Relaxed structures from a DFT study of a free-standing (100) film of 6 cation layers cut from polar orthorhombic (Pca21) HfO2; polar axis c, 1×2 cell, bare, doped with 2 N for O and 1 O vacancy per 51 Å² cell

They can include metastable forms, forms that only their symmetry keeps from distorting, and reference structures, such as a clean host or a free molecule. Many lattices were held, and may come from another functional. Learned potentials proposed many of the starting structures, and made any amorphous part.

A film (24 Hf, 2 N and 45 O atoms), relaxed in r2SCAN+rVV10:
71
Lattice="5.0147 0 0 0 10.0762 0 0 0 29.4" pbc="T T F"
O 2.461 2.457 7.001
O 2.467 7.5 6.975
O 0.013 0.113 7.174
O 0.012 5.146 7.16
Hf 1.272 3.743 7.921
Hf 1.283 8.779 7.914
Hf 3.708 1.287 8.104
Hf 3.705 6.326 8.083
O 4.781 2.84 8.802
O 4.79 7.869 8.788
O 2.393 5.005 9.017
O 2.398 10.039 9.025
O 2.374 2.498 9.6
O 2.379 7.536 9.56
O 4.759 0.395 9.893
O 4.755 5.425 9.873
Hf 3.689 3.768 10.506
Hf 3.687 8.804 10.498
Hf 1.296 1.26 10.829
Hf 1.296 6.305 10.791
O 0.273 2.97 11.428
O 0.29 8.017 11.405
O 2.643 5.024 11.771
O 2.65 10.061 11.787
O 2.665 7.554 12.123
O 2.645 2.506 12.204
O 0.288 5.504 12.528
O 0.287 0.478 12.568
Hf 1.296 3.768 13.141
Hf 1.333 8.81 13.137
Hf 3.665 6.29 13.413
Hf 3.686 1.251 13.497
O 4.708 8.016 14.011
O 4.681 3.01 14.059
O 2.317 5.035 14.426
O 2.343 10.064 14.465
O 2.342 7.541 14.723
O 2.31 2.517 14.882
O 4.684 5.512 15.143
O 4.727 0.45 15.193
Hf 3.659 3.819 15.766
Hf 3.72 8.777 15.758
Hf 1.308 6.304 16.041
Hf 1.325 1.197 16.167
O 0.372 8.045 16.631
O 0.066 2.804 16.763
O 2.529 4.961 17.055
O 2.713 10.028 17.065
O 2.74 7.479 17.363
O 2.443 2.416 17.697
O 0.134 5.435 17.689
O 0.309 0.35 17.861
Hf 1.08 3.791 18.393
Hf 1.464 8.79 18.412
Hf 3.603 6.181 18.744
Hf 3.803 1.25 18.763
O 4.957 7.792 19.325
O 4.607 2.983 19.552
N 2.465 0.037 19.736
N 2.206 4.885 19.706
O 2.51 7.526 20.018
O 4.831 0.469 20.618
O 4.619 5.499 20.562
Hf 3.908 8.785 20.993
Hf 3.271 4.095 21.164
Hf 1.221 6.455 21.17
Hf 1.623 0.623 21.462
O 2.362 2.397 21.612
O 0.364 8.006 22.045
O 2.329 5.357 22.356
O 2.742 9.441 22.425

A film (24 Hf, 2 N and 45 O atoms), relaxed in r2SCAN+rVV10:
71
Lattice="5.0147 0 0 0 10.0762 0 0 0 29.4" pbc="T T F"
O 2.481 2.452 7.001
O 2.486 7.495 6.975
O 0.032 0.108 7.174
O 0.031 5.141 7.16
Hf 1.292 3.738 7.921
Hf 1.302 8.774 7.914
Hf 3.727 1.281 8.104
Hf 3.724 6.321 8.083
O 4.801 2.834 8.801
O 4.809 7.864 8.788
O 2.412 5 9.017
O 2.416 10.034 9.025
O 2.393 2.493 9.6
O 2.398 7.531 9.56
O 4.777 0.39 9.893
O 4.774 5.42 9.872
Hf 3.709 3.762 10.506
Hf 3.707 8.799 10.499
Hf 1.316 1.255 10.829
Hf 1.315 6.299 10.791
O 0.293 2.965 11.427
O 0.31 8.012 11.405
O 2.663 5.019 11.771
O 2.67 10.056 11.787
O 2.685 7.548 12.123
O 2.666 2.5 12.204
O 0.307 5.498 12.528
O 0.306 0.472 12.568
Hf 1.315 3.762 13.141
Hf 1.353 8.804 13.137
Hf 3.685 6.284 13.413
Hf 3.706 1.245 13.497
O 4.727 8.011 14.01
O 4.702 3.003 14.059
O 2.338 5.03 14.425
O 2.363 10.058 14.465
O 2.361 7.535 14.724
O 2.331 2.511 14.883
O 4.704 5.506 15.143
O 4.747 0.443 15.193
Hf 3.68 3.813 15.766
Hf 3.739 8.771 15.758
Hf 1.328 6.297 16.041
Hf 1.345 1.191 16.168
O 0.391 8.037 16.631
O 0.086 2.798 16.764
O 2.55 4.954 17.055
O 2.732 10.021 17.065
O 2.759 7.473 17.364
O 2.463 2.408 17.7
O 0.155 5.427 17.689
O 0.327 0.343 17.862
Hf 1.1 3.784 18.395
Hf 1.483 8.783 18.413
Hf 3.623 6.175 18.743
Hf 3.823 1.241 18.764
O 4.974 7.787 19.326
O 4.631 2.971 19.555
N 2.484 0.029 19.736
N 2.23 4.877 19.706
O 2.529 7.517 20.02
O 4.85 0.458 20.623
O 4.644 5.487 20.556
Hf 3.926 8.775 20.996
Hf 3.296 4.087 21.163
Hf 1.243 6.445 21.172
Hf 1.643 0.618 21.461
O 2.385 2.391 21.612
O 0.374 7.985 22.05
O 2.354 5.348 22.356
O 2.755 9.431 22.425

A film (24 Hf, 2 N and 45 O atoms), relaxed in r2SCAN+rVV10:
71
Lattice="5.0147 0 0 0 10.0762 0 0 0 29.5" pbc="T T F"
O 2.659 1.745 6.995
O 2.659 6.782 6.996
O 0.184 4.459 7.227
O 0.184 9.496 7.227
Hf 1.406 2.98 7.903
Hf 1.406 8.018 7.904
Hf 3.878 0.605 8.141
Hf 3.879 5.643 8.143
O 2.644 4.202 8.76
O 2.644 9.24 8.758
O 4.973 2.145 9.066
O 4.973 7.184 9.068
O 2.448 1.79 9.608
O 2.447 6.827 9.611
O 4.781 4.808 9.976
O 4.777 9.848 9.977
Hf 3.567 3.254 10.513
Hf 3.566 8.292 10.514
Hf 1.051 0.994 10.89
Hf 1.05 6.033 10.893
O 2.287 4.502 11.408
O 2.281 9.536 11.403
O 5.01 2.55 11.836
O 5.008 7.589 11.838
O 2.525 2.116 12.225
O 2.523 7.155 12.232
O 0.221 0.167 12.683
O 0.215 5.203 12.683
Hf 1.451 3.644 13.174
Hf 1.446 8.679 13.176
Hf 3.952 1.419 13.573
Hf 3.952 6.456 13.58
O 2.717 4.909 14.077
O 2.733 9.933 14.059
O 0.002 2.96 14.529
O 0.002 8.001 14.533
O 2.484 2.525 14.868
O 2.483 7.553 14.892
O 4.793 0.573 15.351
O 4.787 5.617 15.353
Hf 3.568 9.089 15.829
Hf 3.55 4.067 15.852
Hf 1.04 1.856 16.225
Hf 1.055 6.849 16.266
O 2.31 0.313 16.718
O 2.29 5.314 16.783
O 0.003 3.383 17.166
O 4.996 8.4 17.191
O 2.522 2.912 17.537
O 2.528 7.991 17.586
O 0.192 1 18.027
O 0.175 6.002 18.003
Hf 1.375 4.399 18.54
Hf 1.472 9.588 18.453
Hf 4.004 7.313 18.898
Hf 3.875 2.231 18.964
O 2.566 5.849 19.455
N 2.65 0.631 19.689
O 4.856 3.821 19.754
O 0.236 8.687 19.819
N 2.394 3.32 20.276
O 2.808 8.201 20.514
O 4.86 6.287 20.635
O 4.86 1.341 20.843
Hf 3.428 4.907 20.972
Hf 1.738 1.656 21.158
Hf 3.961 9.667 21.372
Hf 1.261 7.35 21.468
O 2.297 5.866 22.292
O 2.703 0.602 22.501
O 0.215 8.628 22.505

A film (24 Hf, 2 N and 45 O atoms), relaxed in r2SCAN+rVV10:
71
Lattice="5.0147 0 0 0 10.0762 0 0 0 29.3" pbc="T T F"
O 2.547 2.379 7.012
O 2.557 7.434 7
O 0.097 0.037 7.197
O 0.1 5.077 7.174
Hf 1.36 3.668 7.932
Hf 1.369 8.706 7.94
Hf 3.793 1.215 8.12
Hf 3.795 6.253 8.102
O 4.863 2.77 8.814
O 4.878 7.795 8.822
O 2.484 4.93 9.02
O 2.482 9.97 9.048
O 2.452 2.43 9.606
O 2.461 7.466 9.586
O 4.845 0.324 9.917
O 4.842 5.352 9.889
Hf 3.769 3.697 10.519
Hf 3.769 8.735 10.521
Hf 1.39 1.188 10.841
Hf 1.367 6.243 10.816
O 0.356 2.893 11.445
O 0.368 7.955 11.449
O 2.711 4.958 11.771
O 2.74 9.995 11.804
O 2.75 2.442 12.193
O 2.749 7.493 12.153
O 0.35 5.43 12.544
O 0.39 0.421 12.601
Hf 1.38 3.694 13.143
Hf 1.42 8.749 13.166
Hf 3.749 6.23 13.441
Hf 3.794 1.214 13.509
O 4.766 2.96 14.104
O 4.821 7.93 14.078
O 2.376 4.99 14.41
O 2.47 10.01 14.48
O 2.4 7.504 14.747
O 2.374 2.461 14.813
O 4.856 0.384 15.241
O 4.725 5.459 15.182
Hf 3.669 3.769 15.801
Hf 3.759 8.746 15.788
Hf 1.341 6.272 16.04
Hf 1.462 1.167 16.158
O 0.416 8.036 16.787
O 0.056 2.694 16.862
O 2.497 4.943 16.986
N 2.875 10.029 17.166
O 2.509 2.591 17.418
O 2.807 7.435 17.361
O 0.159 5.416 17.71
O 0.671 0.515 18.16
Hf 3.882 1.369 18.296
Hf 1.555 8.753 18.379
Hf 1.265 3.872 18.473
Hf 3.876 6.444 18.82
O 4.596 3.008 19.414
O 2.332 5.296 19.562
N 0.122 7.885 19.571
O 3.761 0.643 20.166
O 1.986 2.844 20.249
O 2.622 7.89 20.151
O 4.782 5.369 20.451
Hf 0.409 1.77 20.957
Hf 1.238 6.569 21.144
Hf 4.28 8.886 21.084
Hf 3.35 4.113 21.151
O 0.88 10.043 21.507
O 4.435 2.833 22.215
O 2.301 5.319 22.247
O 5.012 7.534 22.3

A film (24 Hf, 2 N and 45 O atoms), relaxed in r2SCAN+rVV10:
71
Lattice="5.0147 0 0 0 10.0762 0 0 0 29.2" pbc="T T F"
O 2.461 2.353 6.993
O 2.439 7.352 7.002
O 5.007 5.025 7.224
O 0.005 10.067 7.171
Hf 1.27 3.611 7.948
Hf 1.259 8.646 7.925
Hf 3.698 1.165 8.096
Hf 3.675 6.2 8.133
O 4.77 2.715 8.829
O 4.746 7.762 8.804
O 2.391 9.912 9.003
O 2.362 4.878 9.084
O 2.354 2.376 9.566
O 2.325 7.418 9.586
O 4.743 0.27 9.881
O 4.713 5.337 9.952
Hf 3.655 3.638 10.529
Hf 3.668 8.677 10.497
Hf 1.269 1.159 10.809
Hf 1.276 6.184 10.858
O 0.278 2.883 11.437
O 0.275 7.906 11.442
O 2.624 9.957 11.755
O 2.64 4.911 11.869
O 2.663 2.409 12.11
O 2.705 7.453 12.128
O 0.262 0.352 12.54
O 0.288 5.435 12.628
Hf 1.335 8.709 13.104
Hf 1.314 3.654 13.155
Hf 3.656 1.144 13.452
Hf 3.619 6.153 13.508
O 4.637 2.933 14.026
O 4.869 7.78 14.229
O 2.33 9.971 14.417
O 2.175 4.956 14.606
O 2.379 7.522 14.612
O 2.253 2.407 14.652
O 4.686 0.457 15.172
O 4.471 5.451 15.296
Hf 3.638 3.609 15.706
Hf 3.592 8.777 15.772
Hf 1.097 6.547 15.902
Hf 1.283 1.296 16.17
O 0.23 2.974 16.711
O 0.167 8.083 16.841
O 2.678 0.021 17.041
N 2.632 7.403 17.249
N 2.644 2.688 17.347
O 0.479 5.512 17.631
O 0.298 0.453 17.833
Hf 1.494 8.842 18.392
Hf 1.311 3.824 18.459
Hf 3.712 1.393 18.641
Hf 3.967 6.561 18.585
O 2.837 5.015 19.112
O 4.892 2.852 19.45
O 2.443 0.115 19.601
O 0.078 7.954 19.554
O 2.588 7.671 20.093
O 2.418 2.698 20.177
O 0.089 5.387 20.257
O 4.791 0.449 20.478
Hf 3.751 4.061 20.98
Hf 1.171 6.707 21.204
Hf 3.639 9.118 21.196
Hf 1.182 1.539 21.272
O 2.505 5.362 21.886
O 4.973 2.896 22.086
O 2.353 0.192 22.207
O 4.92 7.894 22.174

A film (24 Hf, 2 N and 45 O atoms), relaxed in r2SCAN+rVV10:
71
Lattice="5.0147 0 0 0 10.0762 0 0 0 29.3" pbc="T T F"
O 2.497 2.387 7.028
O 2.464 7.373 7.019
O 0.037 0.018 7.186
O 0.017 5.042 7.245
Hf 1.287 8.671 7.944
Hf 1.299 3.64 7.979
Hf 3.735 1.189 8.121
Hf 3.701 6.223 8.15
O 4.773 7.783 8.819
O 4.813 2.731 8.871
O 2.427 9.936 9.013
O 2.39 4.906 9.113
O 2.397 2.401 9.607
O 2.35 7.444 9.601
O 4.785 0.281 9.892
O 4.746 5.353 9.965
Hf 3.693 8.702 10.513
Hf 3.693 3.666 10.564
Hf 1.291 1.187 10.832
Hf 1.306 6.204 10.875
O 0.3 2.897 11.486
O 0.291 7.914 11.463
O 2.648 9.987 11.762
O 2.67 4.936 11.893
O 2.724 7.481 12.139
O 2.686 2.437 12.166
O 0.278 0.363 12.543
O 0.313 5.436 12.634
Hf 1.354 8.728 13.122
Hf 1.353 3.686 13.198
Hf 3.691 1.161 13.473
Hf 3.651 6.192 13.518
O 4.692 2.933 14.086
O 4.917 7.767 14.251
O 2.359 10.005 14.407
O 2.222 4.982 14.633
O 2.406 7.554 14.623
O 2.318 2.437 14.74
O 4.759 0.413 15.155
O 4.534 5.429 15.26
Hf 3.707 3.647 15.729
Hf 3.57 8.832 15.837
Hf 1.098 6.599 15.896
Hf 1.285 1.247 16.17
O 0.269 2.978 16.752
O 0.138 8.083 16.893
N 2.7 0.083 17.107
N 2.606 7.376 17.253
O 2.662 2.781 17.405
O 0.432 5.511 17.611
O 0.291 0.496 17.881
Hf 1.503 8.879 18.374
Hf 1.228 3.877 18.511
Hf 3.951 6.584 18.585
Hf 3.653 1.305 18.68
O 2.832 5.01 19.089
O 4.792 2.87 19.395
O 0.087 7.933 19.583
O 2.348 0.123 19.725
O 2.602 7.666 20.1
O 2.344 2.696 20.175
O 0.141 5.308 20.209
O 4.728 0.444 20.485
Hf 3.749 4.017 20.954
Hf 1.171 6.679 21.173
Hf 3.639 9.07 21.241
Hf 1.204 1.446 21.283
O 2.532 5.362 21.852
O 4.967 2.838 22.042
O 4.936 7.849 22.189
O 2.354 0.133 22.281

A film (24 Hf, 2 N and 45 O atoms), relaxed in r2SCAN+rVV10:
71
Lattice="5.0147 0 0 0 10.0762 0 0 0 29.4" pbc="T T F"
O 4.848 1.104 6.994
O 4.822 6.092 6.989
O 2.307 3.414 7.239
O 2.286 8.438 7.202
Hf 1.066 4.877 7.914
Hf 1.079 9.925 7.89
Hf 3.625 2.225 8.149
Hf 3.607 7.257 8.121
O 4.838 8.704 8.721
O 4.87 3.646 8.81
O 2.54 0.681 9.035
O 2.514 5.717 9.073
O 0.054 1.031 9.611
O 0.019 6.071 9.591
O 2.704 8.099 9.94
O 2.701 3.058 9.995
Hf 3.924 4.614 10.526
Hf 3.914 9.653 10.489
Hf 1.423 1.836 10.917
Hf 1.42 6.876 10.864
O 0.194 8.416 11.362
O 0.134 3.322 11.496
O 2.479 0.289 11.797
O 2.457 5.307 11.839
O 4.969 0.719 12.228
O 4.945 5.741 12.178
O 2.259 7.717 12.626
O 2.297 2.674 12.741
Hf 1.032 9.267 13.142
Hf 1.011 4.234 13.175
Hf 3.523 6.476 13.547
Hf 3.616 1.443 13.622
O 4.757 7.997 13.995
O 4.95 2.904 14.292
O 2.466 4.883 14.538
O 2.512 9.967 14.455
O 0.032 0.258 14.848
O 4.994 5.396 14.772
O 2.677 7.257 15.315
O 2.89 2.177 15.498
Hf 3.833 3.954 15.791
Hf 3.91 8.825 15.813
Hf 1.509 0.831 16.215
Hf 1.345 6.016 16.281
O 0.119 7.565 16.761
O 2.445 4.508 17.188
N 2.514 9.51 17.17
N 4.95 4.687 17.433
O 4.983 0.016 17.499
O 2.002 1.887 17.924
O 2.21 6.869 18.019
Hf 1.028 8.499 18.477
Hf 1.07 3.498 18.666
Hf 3.448 0.634 18.799
Hf 3.607 5.678 18.812
O 4.588 2.28 19.237
O 4.777 7.216 19.414
O 2.501 4.289 19.832
O 2.396 9.259 19.811
O 4.925 9.644 20.228
O 0.01 4.55 20.369
O 2.518 1.646 20.545
O 2.654 6.648 20.66
Hf 3.818 3.038 21.205
Hf 3.87 8.095 21.226
Hf 1.376 0.351 21.441
Hf 1.417 5.456 21.533
O 0.114 1.817 22.07
O 0.194 6.949 22.174
O 2.647 4.165 22.411
O 2.675 9.261 22.379

A film (24 Hf, 2 N and 45 O atoms), relaxed in r2SCAN+rVV10:
71
Lattice="5.0147 0 0 0 10.0762 0 0 0 29.3" pbc="T T F"
O 4.896 5.415 7.023
O 2.342 7.78 7.038
O 4.993 0.437 7.287
O 2.509 2.885 7.475
Hf 1.156 4.264 8.05
Hf 3.643 6.62 8.045
Hf 1.219 9.112 8.038
Hf 3.765 1.6 8.392
O 4.742 8.081 8.795
O 0.1 2.963 9.068
O 2.404 0.235 9.165
O 2.591 5.205 9.181
O 0.089 5.516 9.573
O 2.38 7.753 9.607
O 4.864 0.41 9.908
O 2.905 2.515 10.341
Hf 3.72 8.929 10.591
Hf 4.069 4.157 10.72
Hf 1.314 1.348 10.875
Hf 1.431 6.373 10.873
O 0.339 8.11 11.409
O 0.486 2.989 11.652
O 2.716 0.173 11.934
O 2.548 4.928 11.944
N 0.029 5.511 12.204
O 2.699 7.619 12.165
O 0.329 0.468 12.592
Hf 1.301 8.801 13.186
Hf 0.99 4.147 13.404
Hf 3.689 6.29 13.52
Hf 3.723 1.103 13.638
O 4.552 2.87 14.008
O 4.663 8.076 14.063
O 2.418 5.026 14.562
O 2.294 9.989 14.581
O 2.26 2.44 14.695
O 2.294 7.51 14.81
N 4.907 5.284 14.959
O 4.684 0.4 15.254
Hf 3.675 3.731 15.743
Hf 3.642 8.706 15.861
Hf 1.348 1.197 16.137
Hf 1.317 6.19 16.12
O 0.276 2.902 16.676
O 0.287 7.94 16.703
O 2.687 4.955 17.119
O 2.679 10.002 17.139
O 2.627 2.411 17.462
O 2.668 7.484 17.495
O 0.288 0.37 17.837
O 0.272 5.405 17.814
Hf 1.282 3.696 18.422
Hf 1.285 8.737 18.454
Hf 3.681 1.152 18.755
Hf 3.677 6.181 18.762
O 4.748 2.825 19.352
O 4.767 7.841 19.379
O 2.352 4.915 19.68
O 2.376 9.952 19.693
O 2.399 2.375 20.231
O 2.407 7.413 20.247
O 4.791 0.213 20.452
O 4.773 5.258 20.452
Hf 3.704 3.703 21.155
Hf 3.714 8.741 21.167
Hf 1.287 1.112 21.338
Hf 1.277 6.152 21.335
O 0.016 2.527 22.072
O 0.022 7.566 22.091
O 2.464 4.871 22.267
O 2.476 9.915 22.277

A film (24 Hf, 2 N and 45 O atoms), relaxed in r2SCAN+rVV10:
71
Lattice="5.0147 0 0 0 10.0762 0 0 0 29.2" pbc="T T F"
O 4.902 5.372 7
O 2.34 7.756 7.004
O 4.982 0.398 7.179
O 2.516 2.849 7.418
Hf 1.157 4.215 8.014
Hf 3.636 6.591 7.999
Hf 1.194 9.103 7.977
Hf 3.767 1.548 8.311
O 4.767 8.017 8.742
O 0.119 2.886 9.016
O 2.418 0.194 9.088
O 2.59 5.163 9.132
O 0.09 5.444 9.577
O 2.419 7.697 9.578
O 4.904 0.321 9.785
O 2.938 2.451 10.278
Hf 3.747 8.891 10.565
Hf 4.077 4.064 10.685
Hf 1.295 1.309 10.804
Hf 1.487 6.332 10.804
O 0.317 7.971 11.356
O 0.56 3.004 11.576
O 2.675 0.125 11.843
O 2.619 4.921 11.895
O 2.698 7.577 12.118
O 0.09 5.447 12.162
O 0.254 0.399 12.44
Hf 1.295 8.785 13.121
Hf 1.091 3.964 13.46
Hf 3.73 6.265 13.499
Hf 3.638 1.101 13.577
O 4.485 2.878 13.863
O 4.698 8.022 14.007
N 2.172 2.447 14.547
O 2.437 5.075 14.501
O 2.266 9.935 14.503
O 2.344 7.483 14.741
N 4.947 5.221 14.862
O 4.657 0.387 15.144
Hf 3.605 3.682 15.654
Hf 3.629 8.717 15.816
Hf 1.314 1.216 16.036
Hf 1.304 6.186 16.053
O 0.189 2.868 16.625
O 0.277 7.927 16.617
O 2.659 4.944 17.04
O 2.635 10.005 17.055
O 2.566 2.41 17.394
O 2.651 7.485 17.426
O 0.243 5.408 17.733
O 0.221 0.33 17.755
Hf 1.23 3.693 18.349
Hf 1.251 8.738 18.382
Hf 3.643 1.151 18.673
Hf 3.645 6.171 18.692
O 4.706 2.818 19.288
O 4.743 7.825 19.306
O 2.312 4.909 19.603
O 2.344 9.95 19.614
O 2.356 2.371 20.166
O 2.379 7.407 20.174
O 4.757 0.208 20.376
O 4.735 5.248 20.377
Hf 3.662 3.695 21.086
Hf 3.68 8.738 21.092
Hf 1.246 1.11 21.269
Hf 1.239 6.151 21.257
O 4.987 2.521 22.007
O 5.001 7.562 22.017
O 2.424 4.872 22.192
O 2.439 9.909 22.2

A film (24 Hf, 2 N and 45 O atoms), relaxed in r2SCAN+rVV10:
71
Lattice="5.0147 0 0 0 10.0762 0 0 0 29.4" pbc="T T F"
O 2.622 1.635 6.991
O 2.67 6.791 6.999
O 0.191 4.432 7.179
O 0.15 9.421 7.284
Hf 1.384 2.925 7.862
Hf 1.412 7.976 7.958
Hf 3.875 5.59 8.112
Hf 3.85 0.554 8.171
O 2.652 4.132 8.699
O 2.591 9.228 8.911
O 4.925 2.108 8.968
O 4.958 7.127 9.087
O 2.421 1.732 9.601
O 2.436 6.778 9.582
O 4.787 4.728 9.915
O 4.831 9.79 10.062
Hf 3.592 3.171 10.47
Hf 3.578 8.209 10.532
Hf 1.054 5.923 10.866
Hf 1.179 0.86 10.976
O 2.293 4.421 11.332
O 2.519 9.519 11.686
O 0.062 2.433 11.751
O 0.017 7.53 11.849
O 2.54 7.016 12.131
O 2.601 2.09 12.194
O 0.211 5.151 12.647
O 0.431 0.149 12.85
Hf 1.449 3.577 13.145
Hf 1.376 8.44 13.139
Hf 4.062 1.495 13.555
Hf 3.889 6.38 13.626
O 2.681 4.824 14.089
N 0.05 2.901 14.516
O 4.996 7.896 14.545
O 2.514 2.304 14.818
N 2.482 7.705 14.762
O 4.548 0.453 15.276
O 4.747 5.542 15.374
Hf 3.581 3.889 15.801
Hf 3.616 8.897 15.977
Hf 0.98 1.714 16.156
Hf 1.12 6.747 16.179
O 2.131 0.056 16.55
O 2.301 5.18 16.713
O 4.963 3.219 17.205
O 0.029 8.194 17.219
O 2.475 2.743 17.505
O 2.549 7.838 17.614
O 0.143 0.796 17.912
O 0.258 5.869 18.013
Hf 1.462 4.335 18.485
Hf 1.422 9.395 18.475
Hf 3.944 2.091 18.863
Hf 3.982 7.08 18.924
O 2.749 0.498 19.361
O 2.767 5.525 19.431
O 0.08 3.53 19.789
O 0.093 8.564 19.8
O 2.569 3.153 20.31
O 2.584 8.194 20.378
O 4.898 1.106 20.576
O 4.885 6.156 20.68
Hf 3.67 9.744 21.237
Hf 3.653 4.698 21.262
Hf 1.105 2.328 21.463
Hf 1.125 7.378 21.521
O 2.339 0.856 22.132
O 2.329 5.873 22.183
O 4.865 3.54 22.397
O 4.888 8.636 22.409
